Relaxed surfaces of Ca2Ir3O8 (R-3m)

Miller indices refer to the conventional cell with roughly a = 6.3 Å, c = 15.0 Å. A slab's termination, or an adsorbate's site, needn't be the most stable one. Unless it was free, the lattice is the bulk crystal's, which may come from another functional.

A (0001) slab with C added as an adsorbate (CCa4Ir6O16), relaxed in RPBE with the first 14 atoms held:
27
Lattice="6.3624 0 0 -3.1812 5.51 0 0 0 24.5797" pbc="T T F"
Ca 0 0 6.8
O 1.775 1.025 7.474
O 4.587 1.025 7.474
O 3.181 3.46 7.474
O 0 3.673 7.484
Ir 3.181 0.006 8.468
Ir 1.595 2.752 8.468
Ir 4.767 2.752 8.468
O 3.181 1.837 9.409
O 0 2.024 9.514
O -1.428 4.498 9.514
O 1.428 4.498 9.514
Ca 0 0 10.778
Ca 0 3.673 11.301
O -0.01 1.688 12.669
O -1.728 4.671 12.672
O 1.714 4.675 12.669
O 3.171 1.843 12.816
Ir 1.578 0.922 13.755
Ir 4.764 0.923 13.756
Ir 3.172 3.682 13.755
Ca -0.014 3.682 14.632
O 6.352 0.006 14.712
O 3.17 0.501 15.087
O 2.006 2.515 15.083
O 4.332 2.514 15.087
C 3.169 1.844 15.791

A (0001) slab with C added as an adsorbate (CCa4Ir6O16), relaxed in RPBE with the first 14 atoms held:
27
Lattice="6.3624 0 0 -3.1812 5.51 0 0 0 24.5797" pbc="T T F"
Ca 0 0 6.8
O 1.775 1.025 7.474
O 4.587 1.025 7.474
O 3.181 3.46 7.474
O 0 3.673 7.484
Ir 3.181 0.006 8.468
Ir 1.595 2.752 8.468
Ir 4.767 2.752 8.468
O 3.181 1.837 9.409
O 0 2.024 9.514
O -1.428 4.498 9.514
O 1.428 4.498 9.514
Ca 0 0 10.778
Ca 0 3.673 11.301
O 0.044 1.648 12.522
O 3.291 1.772 12.546
O 1.775 4.647 12.522
O -1.755 4.686 12.664
Ir 4.852 0.872 13.56
Ir 1.693 1.051 13.614
Ir 3.116 3.517 13.615
O 3.305 0.212 14.586
O 4.651 2.542 14.586
O -3.099 5.462 14.623
C 1.693 2.697 14.814
Ca -1.086 4.3 15.584
O 1.12 3.027 15.837

A (0001) slab with O added as an adsorbate (Ca4Ir6O17), relaxed in RPBE with the first 14 atoms held:
27
Lattice="6.3624 0 0 -3.1812 5.51 0 0 0 24.5797" pbc="T T F"
Ca 0 0 6.8
O 1.775 1.025 7.474
O 4.587 1.025 7.474
O 3.181 3.46 7.474
O 0 3.673 7.484
Ir 3.181 0.006 8.468
Ir 1.595 2.752 8.468
Ir 4.767 2.752 8.468
O 3.181 1.837 9.409
O 0 2.024 9.514
O -1.428 4.498 9.514
O 1.428 4.498 9.514
Ca 0 0 10.778
Ca 0 3.673 11.301
O -1.761 4.689 12.528
O -0.01 1.639 12.569
O 1.756 4.698 12.569
O 3.173 1.84 12.679
Ir 1.589 0.898 13.601
Ir 4.762 0.923 13.623
Ir 3.197 3.683 13.601
O 3.185 0.196 14.575
O 1.728 2.674 14.622
O 4.603 2.652 14.575
O -3.164 5.499 14.583
Ca -0.133 3.749 15.622
O 1.736 2.669 16.101

A (0001) slab with O added as an adsorbate (Ca4Ir6O17), relaxed in RPBE with the first 14 atoms held:
27
Lattice="6.3624 0 0 -3.1812 5.51 0 0 0 24.5797" pbc="T T F"
Ca 0 0 6.8
O 1.775 1.025 7.474
O 4.587 1.025 7.474
O 3.181 3.46 7.474
O 0 3.673 7.484
Ir 3.181 0.006 8.468
Ir 1.595 2.752 8.468
Ir 4.767 2.752 8.468
O 3.181 1.837 9.409
O 0 2.024 9.514
O -1.428 4.498 9.514
O 1.428 4.498 9.514
Ca 0 0 10.778
Ca 0 3.673 11.301
O -0.065 1.654 12.404
O 1.789 4.651 12.633
O 3.038 2.143 12.674
O -1.791 4.796 12.677
Ir 4.671 0.993 13.455
Ir 1.492 1.123 13.587
Ir 3.182 3.785 13.888
O 4.793 2.651 14.322
O -0.143 0.313 14.501
O 3.112 0.425 14.547
O 1.564 2.792 14.638
Ca -0.305 3.955 15.538
O 3.685 3.984 15.765

A (0001) slab with O added as an adsorbate (Ca4Ir6O17), relaxed in RPBE with the first 14 atoms held:
27
Lattice="6.3624 0 0 -3.1812 5.51 0 0 0 24.5797" pbc="T T F"
Ca 0 0 6.8
O 1.775 1.025 7.474
O 4.587 1.025 7.474
O 3.181 3.46 7.474
O 0 3.673 7.484
Ir 3.181 0.006 8.468
Ir 1.595 2.752 8.468
Ir 4.767 2.752 8.468
O 3.181 1.837 9.409
O 0 2.024 9.514
O -1.428 4.498 9.514
O 1.428 4.498 9.514
Ca 0 0 10.778
Ca 0 3.673 11.301
O 0 1.662 12.415
O -1.801 4.701 12.648
O 1.801 4.701 12.648
O 3.181 2.129 12.677
Ir 1.589 1.04 13.514
Ir 4.774 1.04 13.514
Ir 3.181 3.754 13.886
O 0 0.341 14.497
O 3.181 0.398 14.543
O -1.55 2.7 14.501
O 1.55 2.7 14.501
Ca 0 3.912 15.511
O 3.181 3.923 15.775

A (0001) slab with CO added as an adsorbate (CCa4Ir6O17), relaxed in RPBE with the first 14 atoms held:
28
Lattice="6.3624 0 0 -3.1812 5.51 0 0 0 24.5797" pbc="T T F"
Ca 0 0 6.8
O 1.775 1.025 7.474
O 4.587 1.025 7.474
O 3.181 3.46 7.474
O 0 3.673 7.484
Ir 3.181 0.006 8.468
Ir 1.595 2.752 8.468
Ir 4.767 2.752 8.468
O 3.181 1.837 9.409
O 0 2.024 9.514
O -1.428 4.498 9.514
O 1.428 4.498 9.514
Ca 0 0 10.778
Ca 0 3.673 11.301
O 2.856 2.006 12.463
O -1.785 4.71 12.529
O -0.055 1.633 12.581
O 1.709 4.762 12.576
Ir 1.592 0.95 13.591
Ir 3.105 3.68 13.556
Ir 4.73 0.946 13.708
O 4.482 2.703 14.477
O 3.134 0.214 14.591
O 1.692 2.705 14.57
O -2.703 5.137 15.036
C 5.944 0.621 15.23
Ca -0.131 3.621 15.479
O -0.399 1.278 16.292

A (0001) slab with CO added as an adsorbate (CCa4Ir6O17), relaxed in RPBE with the first 14 atoms held:
28
Lattice="6.3624 0 0 -3.1812 5.51 0 0 0 24.5797" pbc="T T F"
Ca 0 0 6.8
O 1.775 1.025 7.474
O 4.587 1.025 7.474
O 3.181 3.46 7.474
O 0 3.673 7.484
Ir 3.181 0.006 8.468
Ir 1.595 2.752 8.468
Ir 4.767 2.752 8.468
O 3.181 1.837 9.409
O 0 2.024 9.514
O -1.428 4.498 9.514
O 1.428 4.498 9.514
Ca 0 0 10.778
Ca 0 3.673 11.301
O 3.181 1.472 12.466
O 0 1.622 12.523
O -1.795 4.636 12.589
O 1.795 4.636 12.589
Ir 1.618 0.885 13.569
Ir 4.744 0.885 13.569
Ir 3.181 3.63 13.71
O 1.768 2.572 14.539
O 4.594 2.572 14.539
O 3.181 0.112 14.582
O 0 0.624 14.99
C 3.181 4.8 15.292
Ca 0 3.566 15.436
O 3.181 4.417 16.463

A (0001) slab with H added as an adsorbate (Ca4HIr6O16), relaxed in RPBE with the first 14 atoms held:
27
Lattice="6.3624 0 0 -3.1812 5.51 0 0 0 24.5797" pbc="T T F"
Ca 0 0 6.8
O 1.775 1.025 7.474
O 4.587 1.025 7.474
O 3.181 3.46 7.474
O 0 3.673 7.484
Ir 3.181 0.006 8.468
Ir 1.595 2.752 8.468
Ir 4.767 2.752 8.468
O 3.181 1.837 9.409
O 0 2.024 9.514
O -1.428 4.498 9.514
O 1.428 4.498 9.514
Ca 0 0 10.778
Ca 0 3.673 11.301
O 0 1.684 12.62
O -1.679 4.682 12.719
O 1.679 4.682 12.719
O 3.181 1.891 12.791
Ir 1.58 0.998 13.727
Ir 4.782 0.998 13.727
Ir 3.181 3.709 13.754
Ca 0 3.815 14.494
O 0 0.075 14.676
O 1.807 2.687 14.8
O 4.556 2.687 14.8
O 3.181 0.45 15.031
H 3.181 1.21 15.648

A (0001) slab with H added as an adsorbate (Ca4HIr6O16), relaxed in RPBE with the first 14 atoms held:
27
Lattice="6.3624 0 0 -3.1812 5.51 0 0 0 24.5797" pbc="T T F"
Ca 0 0 6.8
O 1.775 1.025 7.474
O 4.587 1.025 7.474
O 3.181 3.46 7.474
O 0 3.673 7.484
Ir 3.181 0.006 8.468
Ir 1.595 2.752 8.468
Ir 4.767 2.752 8.468
O 3.181 1.837 9.409
O 0 2.024 9.514
O -1.428 4.498 9.514
O 1.428 4.498 9.514
Ca 0 0 10.778
Ca 0 3.673 11.301
O -0.002 1.713 12.696
O -1.701 4.655 12.697
O 1.697 4.655 12.696
O 3.179 1.838 12.771
Ir 1.635 0.947 13.766
Ir 4.723 0.947 13.764
Ir 3.179 3.621 13.766
Ca -0.003 3.675 14.323
O 6.359 0.002 14.769
O 3.179 0.265 14.796
O 1.816 2.625 14.797
O 4.541 2.624 14.796
H 6.358 0.002 15.743
